Relaxed structures: P63mc BeO(10-10) on P-3m1 SrMg2Sb2(10-11)

7 cells of BeO(10-10) on 2 of SrMg2Sb2(10-11), with [1-21-6] along [2-1-1-3]; the film is strained by +4.3% and −2.9% in the plane and +0.0% along its normal. The learned potential PET-MAD placed the film on the substrate, for up to three pairs of terminations. DFT then relaxed up to 6 Å on each side of the interface, with the rest of the substrate held and the rest of the film rigid, and the same atoms of each slab alone.

The interface (98 Be, 28 Mg, 98 O, 28 Sb and 14 Sr atoms), relaxed in r2SCAN+rVV10:
266
Lattice="2.3568 8.8251 0 -9.4272 0 0 0 0 53.76" pbc="T T F"
Mg -4.714 2.51 6.915
Mg 0 2.51 6.915
Sb -7.07 3.942 7.273
Sb -2.357 3.942 7.273
Sr -4.714 6.354 7.632
Sr 0 6.354 7.632
Sb -7.071 8.712 7.791
Sb -2.357 8.712 7.791
Mg -7.07 1.259 8.677
Mg -2.356 1.259 8.677
Mg -7.068 4.345 10.125
Mg -2.354 4.345 10.125
Sb -4.714 5.801 10.919
Sb 0 5.801 10.919
Sr -7.071 8.229 11.184
Sr -2.357 8.229 11.184
Sb -7.07 1.799 11.473
Sb -2.357 1.799 11.473
Mg -4.714 3.223 12.264
Mg 0 3.223 12.264
Mg -4.714 6.258 13.75
Mg 0 6.258 13.75
Sb -7.07 7.683 14.542
Sb -2.357 7.683 14.542
Sr -7.07 1.272 14.817
Sr -2.357 1.272 14.817
Sb -4.714 3.687 15.092
Sb 0 3.687 15.092
Mg -7.07 5.111 15.884
Mg -2.357 5.111 15.884
Mg -7.07 8.147 17.37
Mg -2.357 8.147 17.37
Sb -7.07 0.746 18.161
Sb -2.357 0.746 18.161
Sr -4.714 3.161 18.436
Sr 0 3.161 18.436
Sb -7.07 5.575 18.711
Sb -2.357 5.575 18.711
Mg -4.714 7 19.503
Mg 0 7 19.503
Mg -7.07 1.21 20.989
Mg -2.357 1.21 20.989
Sb -4.714 2.634 21.78
Sb 0 2.634 21.78
Sr -7.07 5.049 22.055
Sr -2.357 5.049 22.055
Sb -4.714 7.463 22.33
Sb 0 7.463 22.33
Mg -4.714 0.063 23.122
Mg 0 0.063 23.122
Mg -4.714 3.098 24.608
Mg 0 3.098 24.608
Sb -7.07 4.522 25.399
Sb -2.357 4.522 25.399
Sr 0.018 6.952 25.644
Sr -4.725 6.906 25.731
Sb -4.673 0.541 25.955
Sb -0.012 0.502 25.958
Mg -7.103 1.9 26.652
Mg -2.275 2.016 26.824
Mg -7.078 5.042 28.18
Mg -2.315 5.074 28.232
Sb 0.059 6.682 28.988
Sr -2.472 8.746 29.123
Sb -4.763 6.218 29.248
Sb -7.214 2.292 29.45
Sr -9.405 0.001 29.608
Sb -2.16 2.644 29.636
Mg -4.836 3.482 30.177
Mg 0.166 4.384 30.41
O -0.895 0.271 32.173
Be -6.447 1.599 32.191
O -5.554 2.917 32.179
Be -1.782 3.957 32.247
O -8.038 4.089 32.196
O -0.896 5.256 32.184
O -5.64 7.902 32.208
O -3.29 1.528 32.337
Be -4.066 5.396 32.279
O -3.225 6.663 32.25
Be 0.623 7.809 32.32
Be 0.633 2.758 32.447
Be -6.415 6.604 32.373
Be -4.074 0.275 32.523
Be -1.789 6.432 32.842
Be -4.155 7.769 32.843
Be -8.866 0.171 32.906
O -5.615 0.377 32.869
Be -1.794 1.399 32.866
Be -4.137 2.708 32.935
Be -6.505 3.993 32.868
O -3.252 4.132 32.9
Be 0.535 5.209 32.943
O -5.59 5.398 32.923
O 1.48 6.614 32.914
O -0.867 7.85 32.923
O -7.925 1.591 32.952
O -0.88 2.809 32.956
Be -5.33 0.848 34.52
O -2.057 0.948 34.517
Be -7.652 2.085 34.527
O -4.436 2.242 34.524
Be -0.613 3.335 34.53
O -6.78 3.503 34.48
Be -2.949 4.613 34.5
O 0.288 4.746 34.513
Be -5.296 5.881 34.518
O -2.053 6 34.499
Be 1.764 7.129 34.527
O -4.421 7.287 34.499
Be -0.58 8.375 34.538
O -6.783 8.533 34.507
Be -2.964 7.111 35.246
Be -0.608 0.811 35.27
O -6.772 0.973 35.28
Be -2.964 2.065 35.264
O 0.302 2.23 35.279
Be -5.323 3.35 35.267
O -2.068 3.486 35.272
Be -7.676 4.596 35.267
O -4.415 4.76 35.271
Be -0.617 5.849 35.269
O -6.771 6.013 35.273
O 0.301 7.261 35.279
Be -5.319 8.374 35.264
O -2.062 8.542 35.253
Be -4.137 0.188 36.825
O -0.883 0.343 36.816
Be -6.494 1.449 36.825
O -3.24 1.603 36.816
Be 0.577 2.71 36.825
O -5.597 2.864 36.816
Be -1.78 3.97 36.825
O -7.953 4.125 36.816
Be -4.137 5.231 36.825
O -0.883 5.385 36.816
Be -6.494 6.492 36.825
O -3.24 6.646 36.816
Be 0.576 7.753 36.825
O -5.597 7.907 36.816
Be -8.85 0.187 37.598
O -5.599 0.343 37.608
Be -1.779 1.448 37.598
O -7.955 1.604 37.608
Be -4.136 2.709 37.598
O -0.885 2.864 37.608
Be -6.493 3.969 37.598
O -3.242 4.125 37.608
Be 0.578 5.23 37.598
O -5.599 5.386 37.608
Be -1.779 6.491 37.598
O 1.472 6.647 37.608
Be -4.136 7.752 37.598
O -0.885 7.907 37.608
O -2.062 0.973 39.144
O -4.418 2.234 39.144
O -6.775 3.494 39.144
O 0.295 4.755 39.144
O -2.062 6.016 39.144
O -4.418 7.277 39.144
O -6.775 8.537 39.144
Be -5.315 0.819 39.153
Be -7.672 2.079 39.153
Be -0.602 3.34 39.153
Be -2.959 4.601 39.153
Be -5.315 5.862 39.153
Be 1.755 7.122 39.153
Be -0.602 8.383 39.153
Be -0.601 0.818 39.926
O -6.777 0.973 39.936
Be -2.958 2.078 39.926
O 0.293 2.234 39.936
Be -5.314 3.339 39.926
O -2.063 3.495 39.936
Be -7.671 4.6 39.926
O -4.42 4.755 39.936
Be -0.601 5.86 39.926
O -6.777 6.016 39.936
Be -2.957 7.121 39.926
O 0.293 7.277 39.936
Be -5.314 8.382 39.926
O -2.063 8.538 39.936
Be -4.137 0.188 41.481
O -0.883 0.343 41.472
Be -6.494 1.449 41.481
O -3.24 1.603 41.472
Be 0.577 2.71 41.481
O -5.597 2.864 41.472
Be -1.78 3.97 41.481
O -7.953 4.125 41.472
Be -4.137 5.231 41.481
O -0.883 5.385 41.472
Be -6.494 6.492 41.481
O -3.24 6.646 41.472
Be 0.576 7.753 41.481
O -5.597 7.907 41.472
Be -8.85 0.187 42.254
O -5.599 0.343 42.264
Be -1.779 1.448 42.254
O -7.955 1.604 42.264
Be -4.136 2.709 42.254
O -0.885 2.864 42.264
Be -6.493 3.969 42.254
O -3.242 4.125 42.264
Be 0.578 5.23 42.254
O -5.599 5.386 42.264
Be -1.779 6.491 42.254
O 1.472 6.647 42.264
Be -4.136 7.752 42.254
O -0.885 7.907 42.264
Be -5.325 0.809 43.817
O -2.061 0.966 43.802
Be -7.682 2.069 43.817
O -4.417 2.227 43.802
Be -0.612 3.33 43.817
O -6.774 3.487 43.802
Be -2.969 4.591 43.817
O 0.296 4.748 43.802
Be -5.325 5.851 43.817
O -2.061 6.009 43.802
Be 1.745 7.112 43.817
O -4.417 7.27 43.802
Be -0.612 8.373 43.817
O -6.774 8.53 43.802
Be -0.593 0.829 44.534
Be -2.95 2.09 44.534
Be -5.306 3.35 44.534
Be -7.663 4.611 44.534
Be -0.593 5.872 44.534
Be -2.95 7.133 44.534
Be -5.306 8.393 44.534
O -6.783 0.965 44.573
O 0.287 2.226 44.573
O -2.069 3.487 44.573
O -4.426 4.747 44.573
O -6.783 6.008 44.573
O 0.287 7.269 44.573
O -2.069 8.53 44.573
Be -4.157 0.174 46.223
O -0.875 0.328 46.156
Be -6.514 1.435 46.223
O -3.232 1.588 46.156
Be 0.557 2.696 46.223
O -5.589 2.849 46.156
Be -1.8 3.956 46.223
O -7.946 4.11 46.156
Be -4.157 5.217 46.223
O -0.875 5.37 46.156
Be -6.514 6.478 46.223
O -3.232 6.631 46.156
Be 0.557 7.739 46.223
O -5.589 7.892 46.156
Be -8.774 0.312 46.628
Be -1.704 1.572 46.628
Be -4.061 2.833 46.628
Be -6.417 4.094 46.628
Be 0.653 5.355 46.628
Be -1.704 6.615 46.628
Be -4.061 7.876 46.628
O -5.62 0.308 46.854
O -7.977 1.569 46.854
O -0.906 2.829 46.854
O -3.263 4.09 46.854
O -5.62 5.351 46.854
O 1.451 6.612 46.854
O -0.906 7.872 46.854

The strained slab of P63mc BeO(10-10) alone (98 Be and 98 O atoms), relaxed in r2SCAN+rVV10:
196
Lattice="2.3568 8.8251 0 -9.4272 0 0 0 0 28" pbc="T T F"
O -0.897 0.329 6.678
O -3.253 1.59 6.678
O -5.61 2.851 6.678
O -7.967 4.111 6.678
O -0.896 5.372 6.678
O -3.253 6.633 6.678
O -5.61 7.893 6.678
Be -4.05 0.334 6.893
Be -6.407 1.595 6.893
Be 0.664 2.856 6.893
Be -1.693 4.116 6.893
Be -4.05 5.377 6.893
Be -6.407 6.638 6.893
Be 0.664 7.899 6.893
Be -8.861 0.196 7.3
Be -1.79 1.457 7.3
Be -4.147 2.717 7.3
Be -6.504 3.978 7.3
Be 0.567 5.239 7.301
Be -1.79 6.499 7.3
Be -4.147 7.76 7.3
O -5.578 0.352 7.37
O -7.934 1.613 7.37
O -0.864 2.873 7.37
O -3.22 4.134 7.37
O -5.577 5.395 7.37
O 1.493 6.656 7.37
O -0.864 7.916 7.37
Be -5.296 0.846 8.996
O -2.058 0.983 8.965
Be -7.653 2.107 8.997
O -4.415 2.244 8.965
Be -0.583 3.368 8.996
O -6.772 3.505 8.965
Be -2.94 4.629 8.996
O 0.298 4.765 8.965
Be -5.297 5.889 8.996
O -2.058 6.026 8.965
Be 1.774 7.15 8.996
O -4.415 7.287 8.965
Be -0.583 8.411 8.997
O -6.772 8.547 8.965
Be -0.603 0.823 9.717
O -6.764 0.985 9.732
Be -2.96 2.084 9.718
O 0.307 2.245 9.732
Be -5.317 3.345 9.718
O -2.05 3.506 9.732
Be -7.674 4.606 9.718
O -4.407 4.767 9.732
Be -0.603 5.866 9.718
O -6.764 6.028 9.732
Be -2.96 7.127 9.718
O 0.306 7.288 9.732
Be -5.317 8.388 9.718
O -2.05 8.549 9.732
Be -4.128 0.203 11.285
O -0.874 0.357 11.276
Be -6.485 1.464 11.285
O -3.231 1.618 11.276
Be 0.585 2.724 11.285
O -5.588 2.879 11.276
Be -1.772 3.985 11.285
O -7.945 4.139 11.276
Be -4.128 5.246 11.285
O -0.874 5.4 11.276
Be -6.485 6.506 11.285
O -3.231 6.661 11.276
Be 0.585 7.767 11.285
O -5.588 7.922 11.276
Be -8.841 0.202 12.058
O -5.59 0.358 12.068
Be -1.77 1.463 12.058
O -7.947 1.618 12.068
Be -4.127 2.723 12.058
O -0.876 2.879 12.068
Be -6.484 3.984 12.058
O -3.233 4.14 12.068
Be 0.586 5.245 12.058
O -5.59 5.401 12.068
Be -1.77 6.505 12.058
O 1.48 6.661 12.068
Be -4.127 7.766 12.058
O -0.876 7.922 12.068
Be -5.307 0.833 13.613
O -2.053 0.988 13.604
Be -7.663 2.094 13.613
O -4.41 2.248 13.604
Be -0.593 3.355 13.613
O -6.766 3.509 13.604
Be -2.95 4.615 13.613
O 0.304 4.77 13.604
Be -5.307 5.876 13.613
O -2.053 6.03 13.604
Be 1.764 7.137 13.613
O -4.41 7.291 13.604
Be -0.593 8.398 13.613
O -6.766 8.552 13.604
Be -0.592 0.832 14.386
O -6.768 0.988 14.396
Be -2.949 2.093 14.386
O 0.302 2.249 14.396
Be -5.306 3.354 14.386
O -2.055 3.51 14.396
Be -7.662 4.614 14.386
O -4.412 4.77 14.396
Be -0.592 5.875 14.386
O -6.768 6.031 14.396
Be -2.949 7.136 14.386
O 0.302 7.292 14.396
Be -5.306 8.397 14.386
O -2.055 8.552 14.396
Be -4.128 0.203 15.941
O -0.874 0.357 15.932
Be -6.485 1.464 15.941
O -3.231 1.618 15.932
Be 0.585 2.724 15.941
O -5.588 2.879 15.932
Be -1.772 3.985 15.941
O -7.945 4.139 15.932
Be -4.128 5.246 15.941
O -0.874 5.4 15.932
Be -6.485 6.506 15.941
O -3.231 6.661 15.932
Be 0.585 7.767 15.941
O -5.588 7.922 15.932
Be -8.841 0.202 16.714
O -5.59 0.358 16.724
Be -1.77 1.463 16.714
O -7.947 1.618 16.724
Be -4.127 2.723 16.714
O -0.876 2.879 16.724
Be -6.484 3.984 16.714
O -3.233 4.14 16.724
Be 0.586 5.245 16.714
O -5.59 5.401 16.724
Be -1.77 6.505 16.714
O 1.48 6.661 16.724
Be -4.127 7.766 16.714
O -0.876 7.922 16.724
Be -5.317 0.823 18.276
O -2.052 0.981 18.262
Be -7.673 2.084 18.276
O -4.409 2.241 18.262
Be -0.603 3.345 18.276
O -6.765 3.502 18.262
Be -2.96 4.606 18.276
O 0.305 4.763 18.262
Be -5.317 5.866 18.276
O -2.052 6.024 18.262
Be 1.754 7.127 18.276
O -4.409 7.284 18.262
Be -0.603 8.388 18.276
O -6.765 8.545 18.262
Be -0.584 0.844 18.994
O -6.774 0.98 19.033
Be -2.941 2.104 18.994
O 0.296 2.241 19.033
Be -5.298 3.365 18.994
O -2.061 3.502 19.033
Be -7.654 4.626 18.994
O -4.417 4.762 19.033
Be -0.584 5.886 18.994
O -6.774 6.023 19.033
Be -2.941 7.147 18.994
O 0.296 7.284 19.033
Be -5.298 8.408 18.994
O -2.061 8.544 19.033
O -0.867 0.342 20.616
O -3.223 1.603 20.616
O -5.58 2.864 20.616
O -7.937 4.124 20.616
O -0.867 5.385 20.616
O -3.223 6.646 20.616
O -5.58 7.907 20.616
Be -4.148 0.189 20.683
Be -6.505 1.45 20.683
Be 0.565 2.71 20.683
Be -1.792 3.971 20.683
Be -4.148 5.232 20.683
Be -6.505 6.492 20.683
Be 0.565 7.753 20.683
Be -8.765 0.326 21.088
Be -1.695 1.587 21.088
Be -4.052 2.848 21.088
Be -6.409 4.109 21.088
Be 0.662 5.369 21.088
Be -1.695 6.63 21.088
Be -4.052 7.891 21.088
O -5.611 0.323 21.314
O -7.968 1.583 21.314
O -0.897 2.844 21.314
O -3.254 4.105 21.314
O -5.611 5.366 21.314
O 1.459 6.626 21.314
O -0.897 7.887 21.314
